Relaxed structures from a DFT study of one Pt atom on free-standing pristine monolayer GaSe

They can include metastable forms and reference structures, such as a clean host or a free molecule. Learned potentials proposed many of the starting structures, and made any amorphous part.

A slab (Ga32PtSe32), relaxed in r2SCAN+rVV10:
65
Lattice="15.0029 0 0 -7.5014 12.9929 0 0 0 19" pbc="T T F"
Se 1.894 1.097 6.407
Se 5.625 1.086 6.449
Se 9.374 1.086 6.449
Se 13.105 1.096 6.405
Se 3.752 4.332 6.449
Se 11.247 4.332 6.448
Se -0.002 4.359 6.402
Se -1.879 7.579 6.441
Se 1.875 7.579 6.441
Se 5.626 7.578 6.45
Se 9.373 7.578 6.449
Se -3.729 10.815 6.4
Se -0.002 10.83 6.441
Se 3.725 10.815 6.401
Se 7.499 10.806 6.407
Se 7.499 4.332 6.464
Ga -0.003 2.18 7.526
Ga -5.614 11.904 7.524
Ga 5.611 11.906 7.525
Ga 3.753 2.17 7.619
Ga 7.499 2.162 7.615
Ga 11.246 2.169 7.619
Ga -1.875 5.413 7.595
Ga 1.871 5.413 7.595
Ga 5.621 5.416 7.616
Ga 9.379 5.416 7.615
Ga -3.753 8.666 7.594
Ga -0.002 8.663 7.594
Ga 3.749 8.666 7.595
Ga 7.499 8.659 7.618
Ga -1.88 11.91 7.595
Ga 1.876 11.91 7.595
Ga -0.003 2.198 9.954
Ga 7.5 2.162 10.047
Ga -1.878 5.413 10.029
Ga 1.874 5.412 10.029
Ga 5.62 5.415 10.048
Ga 9.38 5.415 10.047
Ga -3.754 8.664 10.029
Ga -0.001 8.663 10.023
Ga 3.751 8.663 10.029
Ga -5.598 11.894 9.952
Ga -1.879 11.912 10.029
Ga 1.875 11.912 10.029
Ga 5.594 11.895 9.953
Ga 3.76 2.174 10.068
Ga 11.244 2.171 10.068
Ga 7.499 8.644 10.066
Se 1.799 1.04 11.157
Se 13.204 1.038 11.164
Se 5.632 1.073 11.212
Se 9.369 1.074 11.211
Se -0.002 4.322 11.181
Se 3.743 4.344 11.213
Se 7.5 4.331 11.198
Se 11.256 4.343 11.213
Se -1.876 7.582 11.182
Se 1.872 7.581 11.182
Se 5.611 7.578 11.212
Se 9.388 7.578 11.211
Se -3.761 10.833 11.181
Se -0.002 10.826 11.182
Se 3.757 10.833 11.181
Se 7.5 10.912 11.151
Pt -7.489 12.968 12.6

A slab (Ga32PtSe32), relaxed in r2SCAN+rVV10:
65
Lattice="15.0029 0 0 -7.5014 12.9929 0 0 0 19" pbc="T T F"
Se 13.031 1.029 6.847
Se 9.349 7.564 6.949
Se 1.868 1.091 7.035
Se 5.569 1.083 7.048
Se 9.322 1.061 6.972
Se 0.002 4.322 7.035
Se 7.471 4.321 6.983
Se 11.242 4.32 7
Se 1.846 7.532 7.048
Se -1.889 7.55 7.012
Se 5.601 7.56 6.982
Se -3.783 10.832 7.012
Se -0.043 10.804 6.998
Se 3.704 10.793 6.972
Se 7.485 10.826 7
Se 3.712 4.31 7.089
Ga -0.118 2.098 8.012
Ga 11.218 2.128 8.102
Ga 9.349 5.411 8.133
Ga -3.789 8.641 8.125
Ga 7.484 8.641 8.133
Ga 1.836 11.889 8.14
Ga 5.576 11.901 8.101
Ga 7.473 2.164 8.156
Ga -1.886 5.387 8.178
Ga 5.614 5.408 8.166
Ga -0.025 8.648 8.181
Ga 3.734 8.64 8.156
Ga -5.656 11.915 8.177
Ga -1.901 11.898 8.181
Ga 3.726 2.161 8.279
Ga 1.858 5.397 8.279
Ga -0.296 1.996 10.431
Ga 11.2 2.137 10.541
Ga -3.79 8.641 10.544
Ga 5.575 11.881 10.541
Ga 7.496 2.167 10.581
Ga -1.881 5.408 10.61
Ga 5.66 5.434 10.594
Ga 9.361 5.412 10.563
Ga -0.017 8.647 10.611
Ga 3.748 8.658 10.58
Ga 7.49 8.651 10.562
Ga -5.635 11.909 10.609
Ga -1.898 11.905 10.612
Ga 1.841 11.891 10.573
Ga 3.741 2.179 10.722
Ga 1.881 5.4 10.723
Pt 1.422 2.988 11.633
Se 9.363 1.067 11.725
Se 7.517 4.327 11.743
Se 11.217 4.298 11.703
Se -1.941 7.594 11.719
Se 5.629 7.596 11.743
Se 9.358 7.57 11.727
Se -3.771 10.766 11.72
Se 3.73 10.825 11.724
Se 7.454 10.816 11.703
Se 13.014 1.018 11.785
Se 5.678 1.08 11.769
Se 1.898 7.628 11.769
Se -0.02 10.817 11.758
Se 3.884 4.409 11.925
Se 2.184 0.76 12.151
Se -0.126 4.762 12.153

A slab (Ga32PtSe32), relaxed in r2SCAN+rVV10:
65
Lattice="15.0029 0 0 -7.5014 12.9929 0 0 0 19" pbc="T T F"
Se 1.874 1.084 6.245
Se 5.641 1.076 6.159
Se 9.375 1.083 6.186
Se 13.11 1.076 6.159
Se -0.003 4.35 6.159
Se 3.751 4.35 6.159
Se 7.498 4.331 6.193
Se 11.253 4.331 6.193
Se -1.876 7.58 6.186
Se 1.874 7.577 6.201
Se 5.624 7.58 6.186
Se 9.375 7.582 6.193
Se -3.737 10.818 6.158
Se -0.004 10.829 6.201
Se 3.751 10.829 6.201
Se 7.485 10.818 6.158
Ga -0.045 2.191 7.316
Ga 3.792 2.191 7.315
Ga 7.501 2.162 7.347
Ga 11.25 2.162 7.347
Ga -1.873 5.418 7.347
Ga 1.874 5.404 7.347
Ga 5.621 5.418 7.347
Ga 9.375 5.415 7.347
Ga -3.748 8.664 7.347
Ga 7.496 8.664 7.347
Ga -5.628 11.861 7.314
Ga -1.887 11.916 7.347
Ga 5.634 11.916 7.347
Ga -0.005 8.661 7.351
Ga 3.753 8.661 7.351
Ga 1.874 11.915 7.351
Ga -0.117 2.233 9.742
Ga 3.865 2.233 9.742
Ga -5.628 11.776 9.74
Ga 7.499 2.156 9.783
Ga 11.251 2.156 9.783
Ga -1.868 5.419 9.783
Ga 1.874 5.398 9.786
Ga 5.615 5.419 9.782
Ga 9.375 5.414 9.774
Ga -3.743 8.668 9.782
Ga -0.004 8.661 9.78
Ga 3.752 8.661 9.78
Ga 7.491 8.668 9.782
Ga -1.891 11.919 9.786
Ga 1.874 11.914 9.78
Ga 5.639 11.919 9.786
Se 1.874 1.082 10.632
Se 9.375 1.083 10.941
Se 7.498 4.331 10.927
Se 11.252 4.331 10.927
Se -1.877 7.58 10.941
Se 1.874 7.574 10.931
Se 5.625 7.58 10.941
Se 9.375 7.581 10.926
Se -0.006 10.831 10.931
Se 3.754 10.831 10.931
Se 5.629 1.084 10.968
Se 13.121 1.084 10.968
Se -0.005 4.336 10.968
Se 3.753 4.336 10.968
Se -3.751 10.823 10.968
Se 7.499 10.823 10.968
Pt 1.875 1.066 12.842

A slab (Ga32PtSe32), relaxed in r2SCAN+rVV10:
65
Lattice="15.0029 0 0 -7.5014 12.9929 0 0 0 19" pbc="T T F"
Se 3.676 10.786 6.849
Se 5.616 1.085 6.984
Se 9.386 1.084 7
Se 13.15 1.086 7.037
Se -0.008 4.296 7.045
Se 3.746 4.324 6.984
Se 7.494 4.329 6.951
Se 11.259 4.315 7.011
Se -1.897 7.568 7
Se 1.85 7.558 6.973
Se 5.631 7.59 7.001
Se 9.365 7.597 7.012
Se -3.786 10.84 7.046
Se -0.032 10.818 6.973
Se 7.514 10.848 7.038
Se 1.856 1.073 7.093
Ga 5.528 11.856 8.018
Ga 7.494 2.174 8.134
Ga 5.629 5.405 8.134
Ga 9.36 5.406 8.125
Ga -0.017 8.653 8.14
Ga 3.722 8.665 8.103
Ga 1.862 11.886 8.103
Ga 3.759 2.172 8.168
Ga 11.26 2.152 8.177
Ga -1.877 5.41 8.18
Ga 1.879 5.405 8.155
Ga -3.756 8.663 8.181
Ga 7.493 8.679 8.179
Ga -1.882 11.92 8.156
Ga 0.002 2.161 8.28
Ga -5.629 11.916 8.281
Ga 5.35 11.754 10.438
Ga 9.359 5.404 10.543
Ga 3.721 8.647 10.543
Ga 1.846 11.895 10.543
Ga 3.803 2.197 10.595
Ga 7.506 2.175 10.564
Ga 11.265 2.174 10.608
Ga -1.87 5.41 10.61
Ga 1.894 5.425 10.58
Ga 5.635 5.415 10.564
Ga -3.752 8.67 10.611
Ga -0.012 8.656 10.573
Ga 7.515 8.672 10.611
Ga -1.857 11.923 10.58
Ga 0.025 2.17 10.724
Ga -5.61 11.93 10.725
Pt 7.072 12.743 11.633
Se 5.661 1.09 11.744
Se 9.363 1.063 11.705
Se 7.503 4.333 11.727
Se 3.773 4.36 11.744
Se 11.209 4.359 11.72
Se 9.379 7.529 11.721
Se 1.876 7.589 11.725
Se 5.6 7.58 11.705
Se 0.008 10.824 11.725
Se 0.045 4.395 11.77
Se -1.874 7.581 11.755
Se -3.673 10.836 11.771
Se 3.657 10.775 11.789
Se 2.026 1.171 11.926
Se 13.023 1.525 12.146
Se 7.836 10.516 12.151

A slab (Ga32PtSe32), relaxed in r2SCAN+rVV10:
65
Lattice="15.0029 0 0 -7.5014 12.9929 0 0 0 19" pbc="T T F"
Se 7.499 10.829 6.355
Se 1.873 1.088 7.116
Se 5.628 1.085 7.119
Se 9.371 1.086 7.118
Se 13.128 1.088 7.118
Se -0.001 4.325 7.131
Se 3.754 4.328 7.15
Se 7.5 4.327 7.118
Se 11.245 4.328 7.149
Se -1.882 7.583 7.133
Se 1.879 7.583 7.131
Se 5.619 7.578 7.116
Se 9.38 7.578 7.116
Se -3.748 10.824 7.118
Se -0.001 10.834 7.148
Se 3.745 10.824 7.12
Ga 7.5 8.885 7.99
Ga -5.82 11.798 7.989
Ga 5.818 11.799 7.992
Ga 3.754 2.147 8.291
Ga 11.245 2.147 8.291
Ga 0 2.153 8.288
Ga 7.5 2.166 8.286
Ga -1.873 5.416 8.287
Ga 1.869 5.417 8.287
Ga 5.643 5.419 8.29
Ga 9.356 5.419 8.29
Ga -3.766 8.669 8.29
Ga -0.001 8.658 8.289
Ga 3.761 8.668 8.29
Ga -1.889 11.924 8.291
Ga 1.886 11.925 8.291
Pt 7.502 10.826 9.507
Ga 3.755 2.147 10.717
Ga 11.244 2.148 10.715
Ga -0.001 2.152 10.715
Ga 7.5 2.167 10.72
Ga -1.873 5.417 10.715
Ga 1.869 5.417 10.716
Ga 5.642 5.419 10.716
Ga 9.356 5.418 10.716
Ga -3.765 8.67 10.716
Ga 0 8.658 10.717
Ga 3.762 8.668 10.716
Ga -1.889 11.924 10.716
Ga 1.886 11.925 10.716
Ga 7.501 8.881 11.015
Ga -5.817 11.801 11.014
Ga 5.814 11.801 11.012
Se 1.873 1.089 11.89
Se 5.629 1.085 11.888
Se 9.371 1.086 11.889
Se 13.127 1.089 11.887
Se -0.002 4.325 11.872
Se 3.754 4.329 11.856
Se 7.499 4.327 11.888
Se 11.246 4.329 11.856
Se -1.882 7.583 11.871
Se 1.88 7.582 11.874
Se 5.619 7.577 11.89
Se 9.382 7.577 11.89
Se -3.747 10.824 11.89
Se -0.001 10.833 11.858
Se 3.744 10.824 11.887
Se 7.499 10.828 12.646

A slab (Ga32PtSe32), relaxed in r2SCAN+rVV10:
65
Lattice="15.0029 0 0 -7.5014 12.9929 0 0 0 19" pbc="T T F"
Se 1.956 1.131 6.823
Se 13.039 1.136 6.815
Se 7.502 10.726 6.813
Se 7.498 4.331 7.091
Se -1.876 7.58 7.111
Se 1.871 7.581 7.111
Se -0.002 10.825 7.111
Se 5.621 1.095 7.153
Se 9.376 1.096 7.154
Se -0.003 4.313 7.195
Se 3.758 4.323 7.153
Se 11.24 4.323 7.154
Se 5.635 7.574 7.154
Se 9.362 7.574 7.155
Se -3.769 10.837 7.195
Se 3.764 10.837 7.194
Ga -0.005 2.03 8.08
Ga -5.748 11.975 8.077
Ga 5.743 11.979 8.065
Ga 3.675 2.123 8.267
Ga 11.323 2.123 8.267
Ga 7.498 2.191 8.288
Ga -1.9 5.425 8.292
Ga 1.895 5.425 8.292
Ga 5.645 5.4 8.289
Ga 9.352 5.4 8.288
Ga -3.755 8.637 8.291
Ga 3.75 8.636 8.291
Ga -0.003 8.662 8.281
Ga 7.498 8.747 8.266
Ga -1.857 11.925 8.292
Ga 1.852 11.925 8.292
Pt 7.491 12.986 9.5
Ga 3.675 2.124 10.735
Ga 11.323 2.123 10.735
Ga 7.498 2.191 10.712
Ga -1.9 5.425 10.709
Ga 1.895 5.425 10.709
Ga 5.646 5.4 10.712
Ga 9.352 5.401 10.711
Ga -3.755 8.637 10.709
Ga 3.751 8.636 10.709
Ga -0.003 8.662 10.72
Ga 7.498 8.747 10.735
Ga -1.857 11.925 10.709
Ga 1.852 11.925 10.709
Ga -0.005 2.029 10.921
Ga -5.748 11.976 10.923
Ga 5.743 11.979 10.935
Se 5.622 1.095 11.847
Se 9.375 1.096 11.847
Se -0.002 4.313 11.806
Se 3.758 4.323 11.848
Se 11.239 4.324 11.846
Se 5.635 7.574 11.847
Se 9.363 7.574 11.846
Se -3.769 10.837 11.805
Se 3.764 10.836 11.806
Se 7.498 4.331 11.909
Se -1.876 7.581 11.889
Se 1.871 7.581 11.889
Se -0.002 10.825 11.889
Se 1.956 1.131 12.178
Se 13.04 1.136 12.186
Se 7.502 10.727 12.187

A slab (Ga32PtSe32), relaxed in r2SCAN+rVV10:
65
Lattice="15.0029 0 0 -7.5014 12.9929 0 0 0 19" pbc="T T F"
Se 1.871 1.084 6.951
Se 5.642 1.067 7.087
Se 9.375 1.085 7.127
Se 13.11 1.069 7.092
Se 7.496 4.328 7.135
Se 11.254 4.329 7.134
Se 0.003 4.352 7.091
Se 3.744 4.352 7.089
Se -1.878 7.579 7.126
Se 1.874 7.578 7.135
Se 5.627 7.579 7.126
Se 9.375 7.585 7.135
Se -3.73 10.821 7.086
Se -0.002 10.828 7.138
Se 3.751 10.828 7.135
Se 7.48 10.822 7.089
Ga -0.084 2.213 8.256
Ga 3.837 2.214 8.252
Ga 7.493 2.155 8.283
Ga 11.256 2.156 8.283
Ga -1.866 5.414 8.282
Ga 1.874 5.402 8.283
Ga 5.613 5.414 8.282
Ga 9.375 5.414 8.285
Ga -3.746 8.673 8.282
Ga -0.004 8.66 8.287
Ga 3.752 8.661 8.285
Ga 7.494 8.674 8.283
Ga -5.625 11.808 8.254
Ga -1.888 11.917 8.283
Ga 1.875 11.914 8.287
Ga 5.636 11.916 8.282
Pt 1.884 1.077 9.5
Ga -0.083 2.212 10.745
Ga 3.838 2.215 10.744
Ga 7.494 2.155 10.717
Ga 11.256 2.157 10.716
Ga -1.866 5.414 10.715
Ga 1.874 5.401 10.716
Ga 5.612 5.413 10.715
Ga 9.376 5.413 10.713
Ga -3.745 8.673 10.716
Ga -0.003 8.659 10.714
Ga 3.752 8.661 10.713
Ga 7.495 8.672 10.717
Ga -5.627 11.809 10.746
Ga -1.889 11.917 10.718
Ga 1.875 11.914 10.714
Ga 5.635 11.916 10.716
Se 5.642 1.068 11.913
Se 9.375 1.085 11.874
Se 13.11 1.068 11.907
Se 7.495 4.329 11.863
Se 11.254 4.329 11.865
Se 0.002 4.352 11.907
Se 3.744 4.352 11.91
Se -1.878 7.579 11.873
Se 1.876 7.577 11.864
Se 5.627 7.578 11.872
Se 9.377 7.584 11.863
Se -3.731 10.821 11.913
Se -0.003 10.828 11.862
Se 3.751 10.828 11.864
Se 7.479 10.821 11.91
Se 1.872 1.085 12.049

A slab (Ga32PtSe32), relaxed in r2SCAN+rVV10:
65
Lattice="15.0029 0 0 -7.5014 12.9929 0 0 0 19" pbc="T T F"
Se 7.495 10.859 6.396
Se 1.858 1.091 7.282
Se 5.622 1.115 7.263
Se 9.371 1.115 7.262
Se 13.135 1.091 7.283
Se -0.005 4.356 7.281
Se 3.751 4.36 7.293
Se 7.497 4.362 7.261
Se 11.242 4.36 7.293
Se -1.886 7.615 7.281
Se 1.877 7.615 7.281
Se 5.635 7.633 7.284
Se 9.358 7.633 7.283
Se -3.783 10.86 7.283
Se -0.005 10.865 7.294
Se 3.773 10.86 7.285
Ga 7.497 9.027 8.136
Ga -5.922 11.774 8.137
Ga 5.912 11.775 8.138
Ga -0.005 2.179 8.429
Ga 3.742 2.171 8.43
Ga 7.497 2.198 8.425
Ga 11.251 2.171 8.43
Ga -1.878 5.447 8.432
Ga 1.868 5.447 8.432
Ga 5.643 5.46 8.431
Ga 9.351 5.461 8.43
Ga -3.771 8.703 8.429
Ga -0.005 8.69 8.433
Ga 3.761 8.702 8.43
Ga -1.905 11.952 8.43
Ga 1.895 11.953 8.431
Pt 7.497 10.856 9.849
Ga -0.005 2.19 10.855
Ga 3.762 2.193 10.856
Ga 7.497 2.198 10.86
Ga 11.231 2.193 10.856
Ga -1.877 5.448 10.861
Ga 1.867 5.448 10.861
Ga 5.634 5.432 10.856
Ga 9.36 5.432 10.856
Ga -3.762 8.698 10.855
Ga -0.004 8.689 10.862
Ga 3.752 8.698 10.856
Ga -1.876 11.958 10.856
Ga 1.866 11.959 10.856
Ga 7.497 8.774 11.109
Ga -5.702 11.902 11.108
Ga 5.692 11.902 11.106
Se 1.882 1.145 12.044
Se 5.628 1.119 12.031
Se 9.365 1.119 12.032
Se 13.111 1.145 12.043
Se -0.005 4.358 12.021
Se 3.75 4.36 12.009
Se 7.497 4.355 12.033
Se 11.244 4.36 12.009
Se -1.885 7.614 12.021
Se 1.875 7.614 12.022
Se 5.6 7.584 12.044
Se 9.393 7.584 12.044
Se -3.724 10.855 12.044
Se -0.005 10.864 12.009
Se 3.714 10.855 12.043
Se 7.496 10.859 12.604
